Relaxed surfaces of FeP (Pnma)

Miller indices refer to the conventional cell with roughly a = 5.2 Å, b = 3.1 Å, c = 5.8 Å. A slab's termination, or an adsorbate's site, needn't be the most stable one. Unless it was free, the lattice is the bulk crystal's, which may come from another functional.

A (101) slab (8 Fe and 8 P atoms, net moment 2.1 μB), relaxed in RPBE:
16
Lattice="3.0733 0 0 0 7.7869 0 0 0 20.9214" pbc="T T F"
P 0.768 6.92 7.111
P 0.768 2.542 7.525
Fe 2.305 0.773 7.724
Fe 0.768 4.749 7.866
Fe 2.305 2.992 9.245
P 2.305 5.247 9.441
Fe 0.768 6.945 9.361
P 2.305 0.777 9.965
P 0.768 2.685 10.968
P 0.768 6.024 11.51
Fe 2.305 4.286 11.57
Fe 0.768 0.502 11.65
Fe 2.305 6.492 13.051
Fe 0.768 2.693 13.204
P 2.305 0.908 13.375
P 2.305 4.325 13.806

A (101) slab with H added as an adsorbate (16 Fe, 1 H and 16 P atoms, net moment 3.1 μB), relaxed in RPBE with the first 16 atoms held:
33
Lattice="6.1465 0 0 0 7.7869 0 0 0 20.9214" pbc="T T F"
P 0.768 6.92 5.861
P 3.842 6.92 5.861
P 0.768 2.542 6.275
P 3.842 2.542 6.275
Fe 2.305 0.773 6.474
Fe 5.378 0.773 6.474
Fe 0.768 4.749 6.616
Fe 3.842 4.749 6.616
Fe 2.305 2.992 7.995
Fe 5.378 2.992 7.995
Fe 0.768 6.945 8.111
Fe 3.842 6.945 8.111
P 2.305 5.247 8.191
P 5.378 5.247 8.191
P 2.305 0.777 8.715
P 5.378 0.777 8.715
P 0.768 2.69 9.722
P 3.842 2.687 9.715
P 0.768 6.029 10.206
Fe 2.282 4.294 10.317
Fe 5.402 4.294 10.317
P 3.842 6.003 10.308
Fe 0.768 0.523 10.369
Fe 3.842 0.466 10.443
Fe 2.18 6.493 11.831
Fe 5.503 6.493 11.831
Fe 0.768 2.699 11.955
Fe 3.842 2.686 11.952
P 2.272 0.907 12.127
P 5.412 0.907 12.127
P 2.313 4.317 12.543
P 5.37 4.317 12.543
H 0.768 6.411 12.776

A (101) slab (16 Fe and 16 P atoms, net moment 0.2 μB), relaxed in RPBE with the first 16 atoms held:
32
Lattice="6.1465 0 0 0 7.7869 0 0 0 20.9214" pbc="T T F"
P 0.768 6.92 5.861
P 3.842 6.92 5.861
P 0.768 2.542 6.275
P 3.842 2.542 6.275
Fe 2.305 0.773 6.474
Fe 5.378 0.773 6.474
Fe 0.768 4.749 6.616
Fe 3.842 4.749 6.616
Fe 2.305 2.992 7.995
Fe 5.378 2.992 7.995
Fe 0.768 6.945 8.111
Fe 3.842 6.945 8.111
P 2.305 5.247 8.191
P 5.378 5.247 8.191
P 2.305 0.777 8.715
P 5.378 0.777 8.715
P 0.768 2.703 9.721
P 3.842 2.701 9.719
P 0.768 6.013 10.242
P 3.842 6.013 10.243
Fe 2.308 4.304 10.315
Fe 5.375 4.304 10.315
Fe 0.768 0.485 10.422
Fe 3.842 0.485 10.421
Fe 2.305 6.509 11.808
Fe 5.378 6.509 11.808
Fe 0.768 2.699 11.96
Fe 3.842 2.697 11.96
P 2.305 0.93 12.15
P 5.378 0.93 12.15
P 2.307 4.344 12.568
P 5.376 4.344 12.568
